Relaxed structures from a DFT study of these cases:
- a 2-atom Bi cluster on Ta(110)
- a single Bi adatom on Ta(110)
- a 3-atom Bi cluster on Ta(110)
- a 4-atom Bi cluster on Ta(110)
- a 5-atom Bi cluster on Ta(110)
- a 6-atom Bi cluster on Ta(110)

They can include metastable forms and reference structures, such as a clean host or a free molecule. Learned potentials proposed many of the starting structures, and made any amorphous part.

A slab (Bi6Ta96), relaxed in RPBE with the first 48 atoms held:
102
Lattice="11.5673 -8.1793 0 7.7115 10.9058 0 0 0 25.8483" pbc="T T F"
Ta 7.712 -5.453 2.027
Ta 10.603 -5.452 2.027
Ta 3.856 -2.727 2.027
Ta 6.748 -2.727 2.027
Ta 9.64 -2.727 2.027
Ta 12.531 -2.727 2.027
Ta 0 0 2.027
Ta 2.892 0 2.027
Ta 5.784 0 2.027
Ta 8.676 0 2.027
Ta 11.567 0 2.027
Ta 14.459 0 2.027
Ta 1.928 2.727 2.027
Ta 4.82 2.727 2.027
Ta 7.712 2.727 2.027
Ta 10.603 2.727 2.027
Ta 13.495 2.727 2.027
Ta 16.387 2.727 2.027
Ta 3.856 5.452 2.027
Ta 6.748 5.452 2.027
Ta 9.64 5.452 2.027
Ta 12.531 5.452 2.027
Ta 5.784 8.179 2.027
Ta 8.676 8.179 2.027
Ta 9.64 -6.816 4.388
Ta 5.784 -4.09 4.388
Ta 8.676 -4.09 4.388
Ta 11.567 -4.09 4.388
Ta 1.928 -1.363 4.388
Ta 4.82 -1.363 4.388
Ta 7.712 -1.363 4.388
Ta 10.603 -1.363 4.388
Ta 13.495 -1.363 4.388
Ta 0.964 1.363 4.388
Ta 3.856 1.363 4.388
Ta 6.748 1.363 4.388
Ta 9.64 1.363 4.388
Ta 12.531 1.363 4.388
Ta 15.423 1.363 4.388
Ta 2.892 4.09 4.388
Ta 5.784 4.09 4.388
Ta 8.676 4.09 4.388
Ta 11.567 4.09 4.388
Ta 14.459 4.09 4.388
Ta 4.82 6.816 4.388
Ta 7.712 6.816 4.388
Ta 10.603 6.816 4.388
Ta 6.748 9.542 4.388
Ta 7.708 -5.446 6.749
Ta 12.543 -2.735 6.736
Ta 8.682 -0.003 6.746
Ta 11.579 0.01 6.687
Ta 14.459 0 6.701
Ta 17.339 -0.01 6.686
Ta 1.932 2.72 6.749
Ta 4.823 2.727 6.717
Ta 7.731 2.745 6.676
Ta 10.616 2.726 6.701
Ta 13.501 2.736 6.725
Ta 16.376 2.735 6.736
Ta 3.85 5.443 6.724
Ta 9.62 5.434 6.676
Ta 6.735 5.453 6.701
Ta 12.529 5.453 6.717
Ta 8.669 8.182 6.747
Ta 11.566 -8.167 6.781
Ta 10.603 -5.453 6.755
Ta 3.864 -2.708 6.782
Ta 6.753 -2.72 6.8
Ta 9.641 -2.739 6.781
Ta 2.886 -0.006 6.799
Ta 5.776 -0.018 6.782
Ta 9.671 -6.822 9.025
Ta 11.536 -4.084 9.025
Ta 13.547 -1.365 8.974
Ta 16.389 -1.353 8.975
Ta 10.696 -1.276 8.982
Ta 18.223 1.275 8.981
Ta 9.69 1.388 9.013
Ta 12.53 1.354 8.975
Ta 15.372 1.365 8.974
Ta 6.853 1.487 8.954
Ta 2.884 4.065 9.009
Ta 5.771 4.123 8.978
Ta 8.675 4.09 8.971
Ta 11.58 4.056 8.978
Ta 14.467 4.114 9.009
Ta 10.498 6.692 8.955
Ta 7.661 6.791 9.013
Ta 8.603 -4.138 9.094
Ta 7.782 -1.318 9.125
Ta 1.036 1.412 9.093
Ta 3.956 1.412 9.063
Ta 13.395 6.768 9.064
Ta 9.57 9.498 9.126
Ta 4.82 -1.363 9.186
Bi 10.019 -2.724 11.394
Bi 18.901 2.723 11.394
Bi 6.227 0.312 11.487
Bi 11.125 7.869 11.485
Bi 6.791 -2.949 11.561
Bi 2.849 0.225 11.561

A slab (Bi6Ta96), relaxed in PBEsol with the first 48 atoms held:
102
Lattice="11.3674 -8.038 0 7.5783 10.7173 0 0 0 25.4016" pbc="T T F"
Ta 7.579 -5.358 1.992
Ta 10.42 -5.358 1.992
Ta 3.789 -2.68 1.992
Ta 6.631 -2.68 1.992
Ta 9.473 -2.68 1.992
Ta 12.314 -2.68 1.992
Ta 0 0 1.992
Ta 2.842 0 1.992
Ta 5.684 0 1.992
Ta 8.526 0 1.992
Ta 11.367 0 1.992
Ta 14.209 0 1.992
Ta 1.895 2.68 1.992
Ta 4.737 2.68 1.992
Ta 7.579 2.68 1.992
Ta 10.42 2.68 1.992
Ta 13.262 2.68 1.992
Ta 16.104 2.68 1.992
Ta 3.789 5.358 1.992
Ta 6.631 5.358 1.992
Ta 9.473 5.358 1.992
Ta 12.314 5.358 1.992
Ta 5.684 8.038 1.992
Ta 8.526 8.038 1.992
Ta 9.473 -6.698 4.312
Ta 5.684 -4.019 4.312
Ta 8.526 -4.019 4.312
Ta 11.367 -4.019 4.312
Ta 1.895 -1.34 4.312
Ta 4.737 -1.34 4.312
Ta 7.579 -1.34 4.312
Ta 10.42 -1.34 4.312
Ta 13.262 -1.34 4.312
Ta 0.947 1.34 4.312
Ta 3.789 1.34 4.312
Ta 6.631 1.34 4.312
Ta 9.473 1.34 4.312
Ta 12.314 1.34 4.312
Ta 15.156 1.34 4.312
Ta 2.842 4.019 4.312
Ta 5.684 4.019 4.312
Ta 8.526 4.019 4.312
Ta 11.367 4.019 4.312
Ta 14.209 4.019 4.312
Ta 4.737 6.698 4.312
Ta 7.579 6.698 4.312
Ta 10.42 6.698 4.312
Ta 6.631 9.378 4.312
Ta 7.576 -5.351 6.633
Ta 10.42 -5.359 6.639
Ta 12.326 -2.69 6.618
Ta 8.531 -0.005 6.623
Ta 11.38 0.008 6.569
Ta 14.209 0 6.584
Ta 17.039 -0.008 6.569
Ta 1.896 2.672 6.632
Ta 4.736 2.679 6.597
Ta 7.595 2.696 6.559
Ta 10.431 2.679 6.583
Ta 13.268 2.689 6.604
Ta 16.092 2.69 6.618
Ta 3.783 5.349 6.604
Ta 9.456 5.342 6.559
Ta 6.62 5.36 6.583
Ta 12.315 5.359 6.597
Ta 8.52 8.043 6.623
Ta 11.364 -8.025 6.662
Ta 3.795 -2.664 6.663
Ta 6.638 -2.673 6.68
Ta 9.476 -2.692 6.663
Ta 2.835 -0.006 6.68
Ta 5.678 -0.015 6.662
Ta 10.515 -1.251 8.826
Ta 13.311 -1.343 8.823
Ta 16.103 -1.335 8.825
Ta 12.316 1.335 8.825
Ta 15.108 1.343 8.824
Ta 17.904 1.251 8.826
Ta 6.736 1.467 8.799
Ta 8.525 4.019 8.822
Ta 11.38 3.987 8.826
Ta 5.671 4.051 8.826
Ta 10.316 6.571 8.799
Ta 9.495 -6.704 8.878
Ta 8.461 -4.069 8.94
Ta 11.346 -4.013 8.878
Ta 1.012 1.39 8.94
Ta 3.885 1.392 8.908
Ta 9.52 1.361 8.855
Ta 2.84 3.999 8.862
Ta 14.211 4.039 8.862
Ta 13.167 6.646 8.908
Ta 7.532 6.677 8.856
Ta 4.737 -1.339 9.03
Ta 7.651 -1.298 8.971
Ta 9.401 9.336 8.972
Bi 9.835 -2.681 11.189
Bi 18.583 2.681 11.189
Bi 6.093 0.283 11.27
Bi 10.958 7.756 11.271
Bi 6.674 -2.894 11.355
Bi 2.799 0.217 11.355

A slab (Bi6Ta96), relaxed in RPBE with the first 48 atoms held:
102
Lattice="11.5673 -8.1793 0 7.7115 10.9058 0 0 0 25.8483" pbc="T T F"
Ta 7.712 -5.453 2.027
Ta 10.603 -5.452 2.027
Ta 3.856 -2.727 2.027
Ta 6.748 -2.727 2.027
Ta 9.64 -2.727 2.027
Ta 12.531 -2.727 2.027
Ta 0 0 2.027
Ta 2.892 0 2.027
Ta 5.784 0 2.027
Ta 8.676 0 2.027
Ta 11.567 0 2.027
Ta 14.459 0 2.027
Ta 1.928 2.727 2.027
Ta 4.82 2.727 2.027
Ta 7.712 2.727 2.027
Ta 10.603 2.727 2.027
Ta 13.495 2.727 2.027
Ta 16.387 2.727 2.027
Ta 3.856 5.452 2.027
Ta 6.748 5.452 2.027
Ta 9.64 5.452 2.027
Ta 12.531 5.452 2.027
Ta 5.784 8.179 2.027
Ta 8.676 8.179 2.027
Ta 9.64 -6.816 4.388
Ta 5.784 -4.09 4.388
Ta 8.676 -4.09 4.388
Ta 11.567 -4.09 4.388
Ta 1.928 -1.363 4.388
Ta 4.82 -1.363 4.388
Ta 7.712 -1.363 4.388
Ta 10.603 -1.363 4.388
Ta 13.495 -1.363 4.388
Ta 0.964 1.363 4.388
Ta 3.856 1.363 4.388
Ta 6.748 1.363 4.388
Ta 9.64 1.363 4.388
Ta 12.531 1.363 4.388
Ta 15.423 1.363 4.388
Ta 2.892 4.09 4.388
Ta 5.784 4.09 4.388
Ta 8.676 4.09 4.388
Ta 11.567 4.09 4.388
Ta 14.459 4.09 4.388
Ta 4.82 6.816 4.388
Ta 7.712 6.816 4.388
Ta 10.603 6.816 4.388
Ta 6.748 9.542 4.388
Ta 10.607 -5.444 6.702
Ta 6.76 -2.716 6.694
Ta 9.644 -2.719 6.717
Ta 12.536 -2.73 6.717
Ta 0.003 -0.002 6.732
Ta 2.884 -0.002 6.73
Ta 5.771 -0.004 6.697
Ta 8.683 0.003 6.733
Ta 11.565 -0.018 6.693
Ta 14.461 -0.015 6.732
Ta 1.931 2.726 6.717
Ta 4.815 2.733 6.733
Ta 3.854 5.448 6.731
Ta 9.639 5.471 6.709
Ta 5.786 8.173 6.747
Ta 8.669 8.183 6.735
Ta 11.558 8.179 6.747
Ta 7.708 2.728 6.775
Ta 10.609 2.723 6.751
Ta 13.508 2.737 6.794
Ta 16.391 2.718 6.775
Ta 12.524 5.444 6.778
Ta 15.417 5.448 6.762
Ta 6.741 5.457 6.755
Ta 9.704 -6.73 9.002
Ta 8.701 -4.057 9.003
Ta 11.554 -4.11 8.972
Ta 14.435 -4.08 8.993
Ta 5.851 -4 8.97
Ta 7.735 -1.391 8.968
Ta 10.639 -1.356 8.984
Ta 13.513 -1.404 8.997
Ta 4.799 -1.312 8.979
Ta 12.47 1.239 8.995
Ta 6.655 1.254 9.019
Ta 0.993 1.367 8.98
Ta 3.825 1.383 8.988
Ta 9.626 1.363 9.035
Ta 18.31 1.376 9.012
Ta 5.774 4.076 9.024
Ta 8.712 4.221 8.99
Ta 4.811 6.774 8.995
Ta 10.566 6.809 9.021
Ta 7.692 6.861 9.027
Ta 9.62 9.525 9.001
Ta 15.408 1.289 9.052
Ta 11.566 4.015 9.068
Ta 14.487 4.138 9.157
Bi 7.724 2.689 11.28
Bi 16.616 2.763 11.403
Bi 12.47 5.781 11.382
Bi 13.37 2.421 11.492
Bi 11.467 4.087 13.942
Bi 8.668 3.765 14.025

A slab (Bi6Ta96), relaxed in PBEsol with the first 48 atoms held:
102
Lattice="11.3674 -8.038 0 7.5783 10.7173 0 0 0 25.4016" pbc="T T F"
Ta 7.579 -5.358 1.992
Ta 10.42 -5.358 1.992
Ta 3.789 -2.68 1.992
Ta 6.631 -2.68 1.992
Ta 9.473 -2.68 1.992
Ta 12.314 -2.68 1.992
Ta 0 0 1.992
Ta 2.842 0 1.992
Ta 5.684 0 1.992
Ta 8.526 0 1.992
Ta 11.367 0 1.992
Ta 14.209 0 1.992
Ta 1.895 2.68 1.992
Ta 4.737 2.68 1.992
Ta 7.579 2.68 1.992
Ta 10.42 2.68 1.992
Ta 13.262 2.68 1.992
Ta 16.104 2.68 1.992
Ta 3.789 5.358 1.992
Ta 6.631 5.358 1.992
Ta 9.473 5.358 1.992
Ta 12.314 5.358 1.992
Ta 5.684 8.038 1.992
Ta 8.526 8.038 1.992
Ta 9.473 -6.698 4.312
Ta 5.684 -4.019 4.312
Ta 8.526 -4.019 4.312
Ta 11.367 -4.019 4.312
Ta 1.895 -1.34 4.312
Ta 4.737 -1.34 4.312
Ta 7.579 -1.34 4.312
Ta 10.42 -1.34 4.312
Ta 13.262 -1.34 4.312
Ta 0.947 1.34 4.312
Ta 3.789 1.34 4.312
Ta 6.631 1.34 4.312
Ta 9.473 1.34 4.312
Ta 12.314 1.34 4.312
Ta 15.156 1.34 4.312
Ta 2.842 4.019 4.312
Ta 5.684 4.019 4.312
Ta 8.526 4.019 4.312
Ta 11.367 4.019 4.312
Ta 14.209 4.019 4.312
Ta 4.737 6.698 4.312
Ta 7.579 6.698 4.312
Ta 10.42 6.698 4.312
Ta 6.631 9.378 4.312
Ta 10.424 -5.351 6.584
Ta 6.643 -2.669 6.574
Ta 9.476 -2.675 6.596
Ta 12.322 -2.684 6.594
Ta 2.834 0 6.611
Ta 5.67 -0.007 6.575
Ta 8.534 0 6.615
Ta 11.364 -0.019 6.573
Ta 14.211 -0.015 6.614
Ta 1.897 2.677 6.599
Ta 4.733 2.687 6.617
Ta 10.426 2.675 6.635
Ta 3.79 5.354 6.613
Ta 6.62 5.361 6.635
Ta 9.474 5.384 6.582
Ta 15.148 5.355 6.64
Ta 5.687 8.034 6.629
Ta 8.517 8.046 6.615
Ta 11.356 8.04 6.631
Ta 7.579 10.712 6.615
Ta 7.574 2.68 6.658
Ta 13.273 2.692 6.673
Ta 16.104 2.671 6.659
Ta 12.308 5.353 6.664
Ta 9.539 -6.614 8.846
Ta 8.551 -3.992 8.846
Ta 11.359 -4.035 8.823
Ta 14.19 -4.009 8.842
Ta 5.76 -3.926 8.818
Ta 7.609 -1.367 8.821
Ta 13.277 -1.385 8.844
Ta 4.705 -1.291 8.832
Ta 10.455 -1.342 8.834
Ta 12.25 1.214 8.833
Ta 0.973 1.34 8.832
Ta 3.758 1.361 8.842
Ta 8.577 4.175 8.819
Ta 4.729 6.656 8.848
Ta 6.533 1.219 8.867
Ta 9.471 1.318 8.886
Ta 15.145 1.258 8.901
Ta 17.991 1.351 8.872
Ta 11.362 3.945 8.918
Ta 5.673 4.01 8.89
Ta 7.549 6.745 8.873
Ta 10.364 6.707 8.877
Ta 9.446 9.368 8.853
Ta 14.23 4.071 9.003
Bi 7.638 2.661 11.036
Bi 16.303 2.736 11.202
Bi 12.218 5.709 11.158
Bi 13.137 2.349 11.274
Bi 11.409 3.95 13.558
Bi 8.746 3.102 13.749
